Relaxed surfaces of CdC6O4N10H8 (C2/c)

Miller indices refer to the conventional cell with roughly a = 13.5 Å, b = 10.6 Å, c = 8.9 Å, beta = 105.8°. A slab's termination, or an adsorbate's site, needn't be the most stable one. Unless it was free, the lattice is the bulk crystal's, which may come from another functional.

A (001) slab (24 C, 4 Cd, 32 H, 40 N and 16 O atoms), relaxed in r2SCAN+rVV10:
116
Lattice="8.5815 0 0 -2.1988 8.295 0 0 0 33.337" pbc="T T F"
H 4.412 5.156 7.071
H 4.123 3.471 7.475
C 4.166 4.48 7.889
N 2.878 4.859 8.405
N 2.492 6.171 8.416
O 6.448 4.415 8.497
H 2.645 2.243 8.828
C 5.279 4.543 8.94
C 1.98 4.145 9.108
N 1.402 6.23 9.068
N 2.031 2.833 9.359
N 1.04 5 9.52
H 1.23 2.418 9.837
O 4.975 4.708 10.144
Cd -1.009 4.712 10.441
O -0.346 2.323 10.704
H 4.722 6.406 10.907
H 3.408 1.915 11.347
N 4.951 7.298 11.335
N -1.305 6.727 11.389
H 4.95 2.73 11.599
C 6.217 7.493 11.689
H 4.205 7.864 11.727
C 7.87 2.44 11.894
N -0.21 7.344 11.907
C 4.039 2.391 12.094
O 7.245 3.453 12.328
N 0.305 0.243 12.394
N 1.66 0.126 12.499
N 3.327 3.527 12.607
N 1.966 3.61 12.57
O 4.985 0.328 12.735
C 8.167 1.368 12.922
H 5.822 4.271 13.14
C 4.368 1.353 13.152
N 1.639 4.686 13.168
C 3.805 4.592 13.278
H 7.238 1.016 13.373
N 5.081 4.833 13.548
N 2.743 5.333 13.625
H 0.191 1.814 13.709
H 5.302 5.692 14.045
O 4.026 1.517 14.342
Cd 2.494 7.333 14.594
O 5.074 7.327 14.851
H 2.365 1.332 15.135
H 6.384 3.745 15.476
N 1.583 0.893 15.614
N 0.499 7.07 15.577
H 5.987 2.05 15.75
C -0.499 7.899 15.912
H 0.869 1.47 16.05
C 4.822 7.609 16.04
N 0.17 5.84 16.053
C 6.081 3.024 16.233
O 3.669 7.936 16.453
N -1.396 7.165 16.597
N 4.798 3.423 16.74
N 4.355 4.711 16.684
N -0.952 5.877 16.653
O -0.266 2.652 16.884
C 5.903 7.564 17.104
H 4.732 0.823 17.287
C 7.162 2.979 17.297
N 3.232 4.748 17.284
C 3.902 2.689 17.425
H 8.196 0.243 17.587
N 4.018 1.4 17.723
N 2.904 3.518 17.76
H 5.6 6.843 17.861
H 3.236 0.961 18.202
O 6.91 3.261 18.486
Cd 0.909 3.255 18.743
O 1.575 0.776 18.995
H 6.682 4.896 19.292
H 5.411 0.479 19.628
N 0.66 5.255 19.712
N 6.903 5.755 19.789
H 6.945 1.277 19.964
C -0.402 5.996 20.059
C 1.234 0.94 20.185
N 1.764 5.902 20.169
H 6.162 6.316 20.197
C 6.016 0.925 20.415
O 0.617 1.965 20.602
N 0.076 7.061 20.73
N 3.942 2.166 20.838
N 1.437 6.977 20.767
N 5.297 2.05 20.943
O 4.739 7.135 21.009
C -0.637 8.197 21.243
N 3.612 3.244 21.43
C 4.114 8.147 21.443
H 7.78 2.723 21.61
C 5.768 3.095 21.648
H -1.548 7.858 21.738
N 4.707 3.86 21.948
H 2.194 0.378 21.99
N 7.033 3.29 22.002
H 7.263 4.181 22.43
O 3.749 8.265 22.633
Cd 4.412 5.876 22.896
O 7.009 5.88 23.193
H 2.173 8.17 23.5
N 2.363 5.588 23.817
N 1.372 7.754 23.978
C 1.423 6.443 24.229
N 2.001 4.358 24.269
C 6.706 6.045 24.397
H 2.957 0.05 24.509
O 5.537 6.173 24.84
N 0.911 4.417 24.921
N 0.525 5.729 24.932
C -0.764 6.107 25.448
H -0.72 7.117 25.862
H -1.009 5.432 26.266

A (001) slab (36 C, 6 Cd, 48 H, 60 N and 24 O atoms), relaxed in r2SCAN+rVV10 with the first 76 atoms held:
174
Lattice="8.5815 0 0 -2.1988 8.295 0 0 0 41.6224" pbc="T T F"
H 5.985 2.047 15.757
C -0.499 7.896 15.911
N 0.163 5.834 16.044
C 4.818 7.609 16.04
H 0.872 1.468 16.05
C 6.083 3.023 16.237
O 3.665 7.936 16.456
N -0.96 5.872 16.643
N -1.399 7.163 16.591
N 4.802 3.425 16.746
N 4.362 4.716 16.694
O -0.263 2.652 16.881
C 5.902 7.565 17.1
H 4.73 0.825 17.287
C 7.166 2.979 17.297
N 3.239 4.753 17.293
C 3.902 2.691 17.426
H 8.198 0.246 17.58
N 4.014 1.401 17.718
N 2.907 3.523 17.764
H 5.6 6.848 17.862
H 3.231 0.963 18.197
O 6.918 3.262 18.488
Cd 0.912 3.26 18.74
O 1.574 0.771 18.992
H 6.68 4.912 19.282
H 5.379 0.415 19.618
N 0.655 5.255 19.716
N 6.903 5.781 19.761
H 6.912 1.235 19.9
C -0.403 6.004 20.053
C 1.237 0.938 20.183
N 1.76 5.892 20.187
H 6.162 6.326 20.193
C 5.994 0.891 20.379
O 0.626 1.968 20.599
N 0.076 7.062 20.734
N 3.917 2.12 20.837
N 1.436 6.968 20.786
N 5.277 2.026 20.889
O 4.727 7.119 21.024
C -0.641 8.197 21.243
H 7.772 2.761 21.429
N 3.593 3.196 21.436
C 4.116 8.149 21.44
C 5.756 3.083 21.569
H -1.559 7.852 21.722
N 7.032 3.306 21.861
N 4.697 3.833 21.906
H 2.173 0.378 22.004
H 7.255 4.175 22.34
O 5.978 0.022 22.63
Cd 4.441 5.828 22.883
O 7.016 5.826 23.135
H 2.122 8.124 23.425
H -0.247 2.239 23.761
N 2.446 5.565 23.859
N 1.339 7.686 23.904
H 7.935 0.547 24.043
C 1.451 6.396 24.196
N 2.114 4.334 24.33
C 6.768 6.108 24.325
H 0.623 8.262 24.336
C 8.033 1.523 24.522
O 5.615 6.435 24.741
N 0.99 4.372 24.928
N 0.551 5.662 24.877
N 6.752 1.925 25.031
N 6.313 3.215 24.98
O 1.688 1.152 25.167
C -0.73 6.064 25.386
C 0.535 1.478 25.583
N 5.189 3.253 25.578
H 4.481 7.619 25.572
C 5.852 1.191 25.712
H -0.632 7.04 25.865
H 4.398 5.159 7.077
H 4.107 3.472 7.469
C 4.152 4.479 7.89
N 2.864 4.855 8.408
N 2.474 6.166 8.419
O 6.432 4.403 8.498
H 2.642 2.238 8.836
C 5.264 4.534 8.941
C 1.966 4.138 9.109
N 1.383 6.222 9.07
N 2.019 2.827 9.358
N 1.023 4.991 9.52
H 1.22 2.408 9.838
O 4.962 4.698 10.146
Cd -1.024 4.699 10.443
O -0.355 2.313 10.707
H 4.712 6.396 10.91
N 4.942 7.288 11.338
H 3.394 1.904 11.353
N -1.314 6.715 11.392
H 4.938 2.722 11.596
C 6.208 7.481 11.691
H 4.196 7.856 11.729
C 7.861 2.429 11.897
N -0.218 7.33 11.909
C 4.029 2.383 12.096
O 7.234 3.44 12.331
N 0.297 0.232 12.395
N 1.653 0.114 12.5
N 3.318 3.519 12.61
N 1.957 3.603 12.574
O 4.978 0.321 12.735
C 8.161 1.357 12.924
H 5.814 4.26 13.144
C 4.363 1.347 13.153
N 1.631 4.678 13.173
C 3.796 4.583 13.282
H 7.233 1.005 13.378
N 5.073 4.823 13.551
N 2.736 5.324 13.629
H 0.187 1.804 13.71
H 5.295 5.682 14.047
O 4.027 1.513 14.345
Cd 2.493 7.327 14.595
O 5.065 7.323 14.85
H 2.369 1.329 15.137
H 6.386 3.74 15.476
N 1.586 0.891 15.616
N 0.496 7.065 15.574
N 4.856 2.022 26.049
N 3.767 8.196 26.007
H -1.033 5.347 26.147
H 2.984 7.758 26.485
O 0.287 1.764 26.773
Cd 2.86 1.761 27.027
O 1.326 7.575 27.278
H 0.058 3.405 27.575
H 5.166 7.284 27.913
N 2.617 3.763 27.993
N 0.28 4.264 28.072
H -1.88 8.082 28.245
C 1.556 4.504 28.341
N 3.722 4.409 28.449
H -0.461 4.827 28.478
C 0.99 7.741 28.469
C 5.774 7.73 28.698
O 2.574 0.472 28.888
N 3.396 5.484 29.049
N 2.035 5.568 29.012
N 5.899 0.678 29.122
N 7.254 0.56 29.227
O 6.701 5.647 29.292
C 1.324 6.705 29.527
N 5.571 1.757 29.713
C 6.074 6.658 29.726
H 1.157 1.231 29.893
C 7.726 1.606 29.931
H 0.415 6.366 30.026
N 6.667 2.373 30.231
N 0.411 1.799 30.284
H 1.959 7.183 30.27
H 0.641 2.691 30.712
O 5.708 6.775 30.916
Cd 6.377 4.388 31.18
O 0.391 4.389 31.477
H 4.132 6.679 31.785
N 4.33 4.096 32.103
N 3.334 6.26 32.265
C 3.387 4.949 32.513
N 3.97 2.865 32.553
C 0.089 4.553 32.681
H 2.71 6.849 32.786
O -1.079 4.684 33.124
N 2.879 2.921 33.204
N 2.489 4.232 33.214
C 1.201 4.609 33.732
H 1.246 5.615 34.153
H 0.955 3.928 34.546
